Relaxed structures: Pnma LaScO3(100) on F-43m GaAs(110)

1 cell of LaScO3(100) on 2 of GaAs(110), with [001] along [001]; the film is strained by −0.4% and −1.1% in the plane and +0.7% along its normal. The learned potential PET-MAD placed the film on the substrate, for up to three pairs of terminations. DFT then relaxed up to 6 Å on each side of the interface, with the rest of the substrate held and the rest of the film rigid, and the same atoms of each slab alone.

The interface (24 As, 24 Ga, 14 La, 42 O and 14 Sc atoms), relaxed in r2SCAN+rVV10:
118
Lattice="0 5.6497 0 -7.9899 0 0 0 0 57.6" pbc="T T F"
As -4.003 1.229 7.225
As -0.008 1.229 7.225
Ga -6 2.421 7.894
Ga -2.005 2.421 7.894
Ga -3.996 0.015 9.378
Ga -0.001 0.015 9.378
As -5.995 4.246 9.478
As -2 4.246 9.478
As -3.996 1.387 11.444
As -0.001 1.387 11.444
Ga -5.992 2.811 11.475
Ga -1.998 2.811 11.475
Ga -3.995 0 13.457
Ga 0 0 13.457
As -5.992 4.237 13.457
As -1.998 4.237 13.457
As -3.995 1.412 15.455
As 0 1.412 15.455
Ga -5.992 2.825 15.455
Ga -1.998 2.825 15.455
Ga -3.995 0 17.452
Ga 0 0 17.452
As -5.992 4.237 17.452
As -1.998 4.237 17.452
As -3.995 1.412 19.45
As 0 1.412 19.45
Ga -5.992 2.825 19.45
Ga -1.998 2.825 19.45
Ga -3.995 0 21.447
Ga 0 0 21.447
As -5.992 4.237 21.447
As -1.998 4.237 21.447
As -3.995 1.412 23.445
As 0 1.412 23.445
Ga -5.992 2.825 23.445
Ga -1.998 2.825 23.445
As -5.991 4.228 25.447
As -1.995 4.24 25.434
Ga -7.983 5.646 25.441
Ga -3.998 5.646 25.441
As -7.986 1.411 27.437
As -3.993 1.412 27.437
Ga -1.994 2.813 27.414
Ga -5.99 2.823 27.454
Ga -3.927 5.545 29.344
Ga -0.054 5.544 29.346
As -1.994 4.035 29.496
As -5.988 4.105 29.526
O -3.824 0.771 31.044
O -0.145 0.771 31.045
Sc -3.916 2.538 32.084
Sc -0.043 2.538 32.085
La -5.976 5.557 32.157
O -5.975 2.209 32.385
La -1.982 5.397 32.371
O -1.979 2.998 32.491
O -7.643 4.257 33.239
O -4.307 4.257 33.237
O -3.689 1.395 33.788
O -0.269 1.396 33.789
La -5.974 2.627 34.738
O -1.979 4.901 34.825
Sc -7.986 5.387 35.007
Sc -3.963 5.387 35.008
O -5.974 0.246 35.093
La -1.98 2.531 35.119
O -7.562 3.726 36.165
O -4.388 3.726 36.165
O -3.558 0.902 36.683
O -0.398 0.902 36.684
La -5.974 5.344 37.603
O -1.982 3.143 37.68
Sc -7.97 2.58 37.872
Sc -3.977 2.58 37.873
O -5.973 2.022 38.067
La -1.977 5.467 38.14
O -7.551 4.261 39.054
O -4.388 4.262 39.056
O -3.56 1.437 39.602
O -0.4 1.435 39.599
La -5.972 2.645 40.519
O -1.977 4.848 40.59
Sc -7.97 5.407 40.783
Sc -3.975 5.406 40.784
O -5.977 0.319 40.977
La -1.98 2.517 41.053
O -7.554 3.725 41.973
O -4.397 3.726 41.973
O -3.558 0.902 42.509
O -0.398 0.902 42.51
La -5.974 5.344 43.428
O -1.982 3.143 43.505
Sc -7.97 2.58 43.697
Sc -3.977 2.58 43.698
O -5.973 2.022 43.893
La -1.977 5.467 43.966
O -7.551 4.261 44.88
O -4.388 4.262 44.882
O -3.56 1.437 45.428
O -0.4 1.435 45.424
La -5.972 2.635 46.302
O -1.979 4.864 46.478
Sc -7.962 5.433 46.623
Sc -3.985 5.433 46.623
O -5.974 0.321 46.817
La -1.979 2.482 46.902
O -7.574 3.691 47.729
O -4.374 3.695 47.733
O -3.581 0.952 48.336
O -0.375 0.951 48.334
La -5.972 5.439 49.339
Sc -7.876 2.747 49.449
O -1.978 2.972 49.387
Sc -4.07 2.748 49.451
La -1.978 5.306 49.691
O -5.972 2.071 49.785
O -7.855 4.532 50.389
O -4.092 4.531 50.395

The strained slab of Pnma LaScO3(100) alone (14 La, 42 O and 14 Sc atoms), relaxed in r2SCAN+rVV10:
70
Lattice="0 5.6497 0 -7.9899 0 0 0 0 33.6" pbc="T T F"
O -3.854 0.6 7.191
O -0.096 0.6 7.192
O -1.975 3.052 7.799
La -5.97 5.466 7.899
Sc -3.879 2.381 8.12
Sc -0.072 2.381 8.12
O -5.97 2.187 8.166
La -1.975 5.337 8.257
O -7.591 4.171 9.244
O -4.349 4.171 9.244
O -3.588 1.434 9.848
O -0.362 1.434 9.848
La -5.97 2.648 10.674
O -1.975 4.819 10.785
Sc -7.977 5.352 10.958
Sc -3.963 5.352 10.959
O -5.97 0.265 11.068
La -1.976 2.495 11.279
O -7.552 3.709 12.173
O -4.389 3.709 12.173
O -3.554 0.87 12.693
O -0.393 0.869 12.694
La -5.97 5.312 13.612
O -1.978 3.11 13.689
Sc -7.966 2.548 13.881
Sc -3.973 2.548 13.882
O -5.968 1.99 14.076
La -1.973 5.434 14.149
O -7.546 4.229 15.064
O -4.384 4.23 15.066
O -3.556 1.404 15.611
O -0.396 1.402 15.608
La -5.968 2.613 16.528
O -1.972 4.816 16.6
Sc -7.965 5.374 16.792
Sc -3.971 5.374 16.794
O -5.972 0.287 16.987
La -1.976 2.485 17.062
O -7.549 3.693 17.982
O -4.393 3.694 17.982
O -3.554 0.87 18.519
O -0.393 0.869 18.52
La -5.97 5.312 19.438
O -1.978 3.11 19.515
Sc -7.966 2.548 19.707
Sc -3.973 2.548 19.708
O -5.968 1.99 19.902
La -1.973 5.434 19.975
O -7.546 4.229 20.89
O -4.384 4.23 20.891
O -3.556 1.404 21.437
O -0.396 1.402 21.434
La -5.968 2.603 22.312
O -1.974 4.832 22.487
Sc -7.958 5.401 22.633
Sc -3.981 5.401 22.632
O -5.97 0.289 22.827
La -1.974 2.45 22.912
O -7.57 3.659 23.738
O -4.369 3.662 23.743
O -3.577 0.919 24.345
O -0.371 0.919 24.344
La -5.967 5.407 25.348
O -1.974 2.94 25.397
Sc -7.871 2.715 25.458
Sc -4.066 2.715 25.461
La -1.974 5.273 25.701
O -5.968 2.038 25.794
O -7.851 4.5 26.399
O -4.088 4.499 26.405
